Relaxed structures from a DFT study of atomic Mo adsorbed on Mo(111)

They can include metastable forms and reference structures, such as a clean host or a free molecule. Learned potentials proposed many of the starting structures, and made any amorphous part.

A slab (Mo85), relaxed in rev-vdW-DF2 with the first 42 atoms held:
85
Lattice="11.7814 0 0 -5.8907 10.203 0 0 0 25" pbc="T T F"
Mo 9.257 0.486 6
Mo 1.683 1.943 6
Mo 5.891 3.401 6
Mo -1.683 4.859 6
Mo 2.525 6.316 6
Mo 6.732 7.774 6
Mo -0.841 9.231 6
Mo 6.732 0.972 6.909
Mo -0.841 2.429 6.909
Mo 3.366 3.887 6.909
Mo 7.574 5.344 6.909
Mo 0 6.802 6.909
Mo 4.208 8.26 6.909
Mo -3.366 9.717 6.909
Mo 0 0 7.818
Mo 4.208 1.458 7.818
Mo 8.415 2.915 7.818
Mo 0.842 4.373 7.818
Mo 5.049 5.83 7.818
Mo -2.525 7.288 7.818
Mo 1.683 8.745 7.818
Mo 9.257 0.486 8.727
Mo 1.683 1.943 8.727
Mo 5.891 3.401 8.727
Mo -1.683 4.859 8.727
Mo 2.525 6.316 8.727
Mo 6.732 7.774 8.727
Mo -0.841 9.231 8.727
Mo 6.732 0.972 9.636
Mo -0.841 2.429 9.636
Mo 3.366 3.887 9.636
Mo 7.574 5.344 9.636
Mo 0 6.802 9.636
Mo 4.208 8.26 9.636
Mo -3.366 9.717 9.636
Mo 0 0 10.545
Mo 4.208 1.458 10.545
Mo 8.415 2.915 10.545
Mo 0.842 4.373 10.545
Mo 5.049 5.83 10.545
Mo -2.525 7.288 10.545
Mo 1.683 8.745 10.545
Mo 2.524 6.318 11.436
Mo 9.259 0.486 11.469
Mo 1.683 1.945 11.466
Mo 5.889 3.402 11.472
Mo -1.684 4.86 11.469
Mo 6.731 7.772 11.465
Mo -0.839 9.233 11.467
Mo 6.732 0.972 12.405
Mo -0.847 2.425 12.405
Mo 3.373 3.872 12.393
Mo 7.578 5.339 12.405
Mo -0.015 6.799 12.388
Mo 4.213 8.266 12.39
Mo -3.367 9.714 12.399
Mo 4.195 1.457 13.293
Mo 8.41 2.915 13.289
Mo 0.843 4.378 13.297
Mo 5.036 5.831 13.3
Mo -2.523 7.293 13.293
Mo 1.683 8.735 13.299
Mo 5.888 10.195 13.292
Mo 2.521 6.312 14.179
Mo 9.248 0.499 14.295
Mo 1.66 1.941 14.287
Mo 5.899 3.393 14.297
Mo -1.703 4.848 14.295
Mo 6.741 7.76 14.283
Mo -0.839 9.246 14.289
Mo 6.723 0.974 15.033
Mo -0.849 2.422 15.033
Mo 7.574 5.345 15.035
Mo -0.041 6.808 15.049
Mo -3.374 9.715 15.02
Mo 3.371 3.848 15.054
Mo 4.232 8.282 15.051
Mo 8.408 2.914 15.747
Mo 4.191 1.448 15.764
Mo 0.847 4.39 15.795
Mo 5.022 5.839 15.798
Mo -2.53 7.305 15.766
Mo 1.687 8.718 15.797
Mo -5.886 10.194 15.765
Mo 2.519 6.317 16.586
